Relaxed structures from a DFT study of the aqueous cleavage of the Si-O bond of Si(OSiH3)(OH)2-OSiH3 (a cluster model of SiO2) by NH3; 3 further explicit waters

They can include metastable forms and fragments. Learned potentials proposed many of the starting structures.

The reactants' complex (17 H, 1 N, 7 O and 3 Si atoms, singlet), relaxed in B3LYP-D4 in a continuum of water:
28
pbc="F F F"
O -1.831 1.4 -0.879
Si -0.362 1.056 -0.232
O -0.02 -0.501 -0.147
O 0.698 1.88 -1.182
Si 2.234 1.797 -1.761
O -0.298 1.744 1.266
Si 0.115 1.455 2.829
N 0.532 -1.998 -2.219
O -3.754 -0.089 0.38
O -1.854 -1.899 1.169
O 2.248 -1.24 1.097
H -2.592 0.907 -0.479
H 0.285 -1.362 -1.365
H 2.39 0.612 -2.641
H 3.206 1.696 -0.643
H 2.498 3.029 -2.539
H 1.58 1.595 3.013
H -0.297 0.089 3.237
H -0.579 2.451 3.678
H 1.531 -2.227 -2.21
H 0.315 -1.511 -3.096
H -0.008 -2.869 -2.184
H -3.161 -0.813 0.708
H -4.383 -0.525 -0.214
H -1.652 -1.815 2.113
H -1.117 -1.405 0.702
H 1.411 -0.949 0.643
H 2.867 -0.508 0.957

The products' complex (17 H, 1 N, 7 O and 3 Si atoms, singlet), relaxed in B3LYP-D4 in a continuum of water:
28
pbc="F F F"
O 0.003 0.568 -1.368
Si -0.825 1.339 -0.107
O -2.438 1.746 -0.326
O -0.241 2.905 -0.538
Si 0.698 4.024 0.188
O 1.171 -1.807 -1.254
Si 0.805 -2.849 -2.489
N -1.568 -0.495 0.248
O -0.137 1.367 1.4
O 1.176 -2.642 1.376
O -0.051 -0.833 3.015
H 0.543 1.184 -1.886
H -2.551 2.678 -0.562
H 0.093 4.538 1.446
H 0.853 5.169 -0.747
H 2.054 3.503 0.506
H 1.405 -4.153 -2.127
H 1.373 -2.373 -3.776
H -0.666 -2.995 -2.644
H -0.854 -1.202 0.444
H -2.213 -0.497 1.043
H 0.713 -3.494 1.372
H 0.764 -0.894 -1.291
H 0.412 -1.51 2.46
H -0.149 0.571 1.985
H 1.183 -2.352 0.432
H -2.099 -0.831 -0.56
H 0.546 -0.665 3.76

An intermediate (17 H, 1 N, 7 O and 3 Si atoms, singlet), relaxed in B3LYP-D4 in a continuum of water:
28
pbc="F F F"
O -1.714 -0.249 0.042
Si -0.164 -0.399 -0.608
O 1.168 -0.442 0.373
O 0.027 -0.188 -2.256
Si 0.108 -1.283 -3.485
O -0.27 -2.122 -0.726
Si 0.596 -3.373 -0.141
N -0.169 1.608 -0.533
O 2.219 1.732 1.634
O -0.018 2.774 2.804
O -2.197 1.201 2.328
H -2.147 -1.109 0.152
H -0.273 3.666 2.523
H 1.233 -2.234 -3.312
H 0.339 -0.504 -4.726
H -1.158 -2.042 -3.634
H 2.023 -3.319 -0.553
H 0.01 -4.627 -0.681
H 0.546 -3.444 1.345
H -0.266 1.994 0.41
H 0.689 2.003 -0.927
H -0.943 1.983 -1.089
H 1.547 0.381 0.768
H 2.593 2.399 1.039
H 1.431 2.168 2.048
H -0.82 2.212 2.646
H -2.35 0.563 3.041
H -2.041 0.653 1.52

An intermediate (17 H, 1 N, 7 O and 3 Si atoms, singlet), relaxed in B3LYP-D4 in a continuum of water:
28
pbc="F F F"
O -0.523 1.295 -1.464
Si 0.243 0.238 0.111
O -1.368 0.254 0.734
O 1.733 0.55 -0.72
Si 3.282 0.225 -0.333
O 1.022 -0.438 1.497
Si 0.437 -1.119 2.854
N 0.402 2.028 0.913
O -2.361 -2.077 -1.792
O -2.921 0.523 -2.308
O -0.053 -1.249 -0.751
H 0.065 1.243 -2.234
H -1.899 -0.498 0.443
H 3.537 -1.228 -0.143
H 4.135 0.691 -1.46
H 3.723 0.941 0.894
H -0.247 -0.132 3.734
H -0.52 -2.224 2.577
H 1.582 -1.686 3.615
H -2.857 -2.528 -1.092
H -0.274 2.163 1.669
H 1.331 2.178 1.312
H 0.243 2.774 0.231
H -1.486 -1.828 -1.379
H -3.623 0.86 -1.73
H -2.863 -0.449 -2.113
H 0.697 -1.525 -1.293
H -1.437 1.019 -1.772

An intermediate (17 H, 1 N, 7 O and 3 Si atoms, singlet), relaxed in B3LYP-D4 in a continuum of water:
28
pbc="F F F"
O 0.341 0.469 -1.574
Si -0.696 -0.519 -0.584
O 0.241 -1.92 -0.922
O -1.356 0.849 0.261
Si -2.679 1.78 0.062
O 0.682 -0.256 1.053
Si 0.632 1.138 1.981
N -1.64 -1.655 0.691
O -2.003 -0.732 -1.68
O 3.004 0.148 -1.707
O 3.069 -1.279 0.59
H 0.152 1.413 -1.495
H 1.022 -1.742 -1.462
H -2.626 2.863 1.077
H -3.936 1.012 0.267
H -2.73 2.406 -1.286
H -0.544 1.141 2.873
H 1.853 1.063 2.83
H 0.723 2.38 1.185
H -1.777 -0.475 -2.584
H -1.164 -1.677 1.596
H 3.194 -0.323 -2.532
H -2.597 -1.338 0.863
H 3.184 -0.797 -0.272
H 2.017 0.288 -1.704
H 3.75 -0.92 1.18
H 1.578 -0.696 0.933
H -1.695 -2.622 0.359
